Relaxed point defects in HfSn2O6 (Pbcn)

Each is one defect in a periodic cell, named by the atoms that it adds and removes. Nearby atoms may have rearranged, and its site needn't be the most stable one. Unless it was free, the lattice is the bulk crystal's, which may come from another functional.

One O vacancy (Hf16O95Sn32), relaxed in r2SCAN:
143
Lattice="0 11.4776 0 0 -5.7388 -10.4747 -14.3884 -11.4776 0" pbc="T T T"
O -1.085 -6.373 -10.062
O -5.886 -6.349 -10.104
O -1.33 -3.488 -10.108
O -5.871 -0.609 -10.099
O -1.097 -0.625 -10.065
O -1.333 2.247 -10.106
O -10.706 -12.07 -10.032
O -10.876 -9.208 -10.023
O -6.119 -9.22 -10.038
O -10.748 -6.338 -9.994
O -6.11 -3.498 -10.047
O -10.883 -3.446 -10.046
Hf -7.212 -7.601 -9.158
Sn -4.781 -4.786 -9.209
Hf 0 -4.734 -9.167
Hf -7.199 -1.869 -9.167
Sn -2.413 -1.917 -9.212
Sn -4.776 0.96 -9.216
Hf -0.016 0.987 -9.157
Sn -2.413 3.824 -9.214
Sn -11.984 -13.373 -9.133
Sn -9.604 -10.515 -9.127
Sn -12.002 -7.669 -9.13
Sn -9.696 -4.76 -9.039
O -13.072 -14.943 -8.264
O -13.299 -12.093 -8.278
O -8.298 -9.217 -8.251
O -3.691 -6.354 -8.311
O -13.272 -6.343 -8.265
O -8.291 -3.488 -8.262
O -3.52 -3.48 -8.309
O -3.68 -0.61 -8.314
O -3.518 2.261 -8.307
O -13.067 -9.222 -8.225
O -8.584 -6.355 -8.178
O -8.501 -0.59 -8.226
O -5.885 -5.128 -7.486
O -1.323 -2.262 -7.493
O -5.86 0.617 -7.487
O -1.321 3.481 -7.493
O -1.101 6.359 -7.45
O -10.693 -10.83 -7.403
O -6.124 -7.971 -7.431
O -10.908 -7.938 -7.386
O -10.853 -2.21 -7.441
O -6.104 -2.239 -7.439
O -1.087 0.615 -7.436
Sn -4.784 -6.694 -6.59
Sn -11.814 -3.969 -6.618
Hf -7.195 -3.849 -6.551
Sn -2.417 -3.829 -6.598
Sn -4.772 -0.955 -6.595
Sn -2.407 1.906 -6.597
Hf -14.347 -12.528 -6.546
Sn -11.985 -9.563 -6.497
Sn -9.608 -0.937 -6.504
Hf -7.176 1.856 -6.543
Hf -0.002 4.752 -6.548
Sn -9.559 -6.785 -6.437
O -13.286 -10.873 -5.662
O -13.295 -5.126 -5.674
O -8.578 -5.109 -5.661
O -3.692 -5.128 -5.693
O -13.017 -2.311 -5.664
O -3.516 -2.265 -5.693
O -8.284 -2.232 -5.65
O -3.678 0.605 -5.689
O -3.514 3.477 -5.695
O -13.079 -8.008 -5.607
O -8.261 -8.024 -5.606
O -8.507 0.614 -5.594
O -5.885 -6.359 -4.862
O -1.324 -3.488 -4.877
O -5.869 -0.621 -4.868
O -1.327 2.242 -4.866
O -10.86 -9.206 -4.797
O -10.72 -6.346 -4.808
O -10.845 -3.484 -4.795
O -6.116 -3.502 -4.815
O -10.702 -0.605 -4.784
O -1.077 -0.649 -4.836
O -6.09 2.232 -4.815
O -1.096 5.107 -4.83
Sn -4.786 -4.787 -3.972
Hf -14.366 -4.741 -3.964
Sn -2.413 -1.92 -3.982
Sn -4.774 0.942 -3.968
Sn -2.415 3.819 -3.979
Sn -11.986 -7.66 -3.888
Hf -7.161 -7.64 -3.882
Sn -9.606 -4.778 -3.88
Sn -11.974 -1.945 -3.927
Hf -7.203 -1.867 -3.923
Sn -9.611 0.952 -3.873
Hf 0.001 0.973 -3.946
O -13.295 -12.125 -3.053
O -3.517 -3.482 -3.077
O -3.68 -0.617 -3.071
O -3.515 2.256 -3.071
O -3.692 5.121 -3.076
O -13.063 -9.237 -3.008
O -13.297 -6.366 -3.047
O -8.524 -6.363 -3.013
O -13.058 -3.495 -3.001
O -8.278 -3.498 -3.032
O -8.518 -0.61 -2.96
O -8.281 2.229 -3.011
O -1.33 -2.245 -2.251
O -10.875 -7.991 -2.182
O -10.707 -5.126 -2.171
O -5.879 -5.126 -2.242
O -10.883 -2.247 -2.169
O -6.105 -2.238 -2.198
O -10.71 0.625 -2.156
O -5.876 0.615 -2.239
O -1.092 0.631 -2.215
O -6.099 3.478 -2.169
O -1.33 3.494 -2.249
O -1.088 6.379 -2.225
Sn -4.779 -0.951 -1.352
Sn -2.413 1.918 -1.36
Sn -2.41 7.658 -1.365
Sn -11.989 -9.547 -1.272
Sn -9.611 -6.689 -1.27
Sn -11.976 -3.817 -1.272
Hf -7.191 -3.85 -1.305
Hf -7.22 1.841 -1.272
Sn -4.777 4.785 -1.349
Hf -0.009 4.771 -1.323
Hf 0.001 10.493 -1.322
Sn -9.633 -0.937 -1.239
O -3.52 -2.26 -0.452
O -3.682 0.612 -0.452
O -3.515 3.48 -0.45
O -3.685 6.358 -0.46
O -13.305 -10.842 -0.426
O -13.07 -7.968 -0.396
O -13.302 -5.098 -0.417
O -8.516 -5.114 -0.38
O -13.076 -2.254 -0.381
O -8.299 -2.231 -0.403
O -8.284 3.504 -0.418
O -8.559 0.624 -0.295
